Relaxed crystal structures

Ga2GeTe (I-42d), relaxed in r2SCAN:
{"group": "I-42d", "cell": {"a": 5.962, "c": 11.937}, "sites": [["Ga", "8d", 0.2055, 0.25, 0.125], ["Ge", "4a", 0, 0, 0], ["Te", "4b", 0, 0, 0.5]]}

AgGaTe2 (I-42d), relaxed in r2SCAN:
{"group": "I-42d", "cell": {"a": 6.366, "c": 12.117}, "sites": [["Ag", "4a", 0, 0, 0], ["Ga", "4b", 0, 0, 0.5], ["Te", "8d", 0.2691, 0.25, 0.125]]}

AuAlTe2 (I-42d), relaxed in r2SCAN:
{"group": "I-42d", "cell": {"a": 6.265, "c": 12.209}, "sites": [["Au", "4a", 0, 0, 0], ["Al", "4b", 0, 0, 0.5], ["Te", "8d", 0.2636, 0.25, 0.125]]}

AgInTe2 (I-42d), relaxed in r2SCAN:
{"group": "I-42d", "cell": {"a": 6.517, "c": 12.834}, "sites": [["Ag", "4a", 0, 0, 0], ["In", "4b", 0, 0, 0.5], ["Te", "8d", 0.2469, 0.25, 0.125]]}

AgInTe2 (I-42d), relaxed in HSEsol:
{"group": "I-42d", "cell": {"a": 6.436, "c": 12.677}, "sites": [["Ag", "4a", 0, 0, 0], ["In", "4b", 0, 0, 0.5], ["Te", "8d", 0.247, 0.25, 0.125]]}

In2GeTe (I-42d), relaxed in r2SCAN:
{"group": "I-42d", "cell": {"a": 6.403, "c": 12.773}, "sites": [["In", "8d", 0.2057, 0.25, 0.125], ["Ge", "4a", 0, 0, 0], ["Te", "4b", 0, 0, 0.5]]}

In2SiTe (I-42d), relaxed in r2SCAN:
{"group": "I-42d", "cell": {"a": 6.351, "c": 12.662}, "sites": [["In", "8d", 0.2007, 0.25, 0.125], ["Si", "4a", 0, 0, 0], ["Te", "4b", 0, 0, 0.5]]}

HgSiSb2 (I-42d), relaxed in r2SCAN:
{"group": "I-42d", "cell": {"a": 6.325, "c": 12.126}, "sites": [["Hg", "4a", 0, 0, 0], ["Si", "4b", 0, 0, 0.5], ["Sb", "8d", 0.2769, 0.25, 0.125]]}

HgZnTe2 (I-42d), relaxed in r2SCAN:
{"group": "I-42d", "cell": {"a": 6.354, "c": 12.57}, "sites": [["Hg", "4a", 0, 0, 0], ["Zn", "4b", 0, 0, 0.5], ["Te", "8d", 0.2753, 0.25, 0.125]]}

HgCdTe2 (I-42d), relaxed in r2SCAN:
{"group": "I-42d", "cell": {"a": 6.558, "c": 13.132}, "sites": [["Hg", "4a", 0, 0, 0], ["Cd", "4b", 0, 0, 0.5], ["Te", "8d", 0.251, 0.25, 0.125]]}

LiTlTe2 (I-42d), relaxed in r2SCAN:
{"group": "I-42d", "cell": {"a": 6.509, "c": 13.025}, "sites": [["Li", "4a", 0, 0, 0], ["Tl", "4b", 0, 0, 0.5], ["Te", "8d", 0.2349, 0.25, 0.125]]}

HgCdTe2 (R3m), relaxed in r2SCAN:
{"group": "R3m", "cell": {"a": 4.642, "c": 22.7}, "sites": [["Hg", "3a", 0, 0, 0], ["Cd", "3a", 0, 0, 0.4997], ["Te", "3a", 0, 0, 0.1254], ["Te", "3a", 0, 0, 0.6249]]}

HgCdTe2 (P3m1), relaxed in r2SCAN:
{"group": "P3m1", "cell": {"a": 4.635, "c": 7.599}, "sites": [["Hg", "1b", "1/3", "2/3", 0], ["Te", "1b", "1/3", "2/3", 0.3751], ["Cd", "1c", "2/3", "1/3", 0.4986], ["Te", "1c", "2/3", "1/3", 0.8735]]}
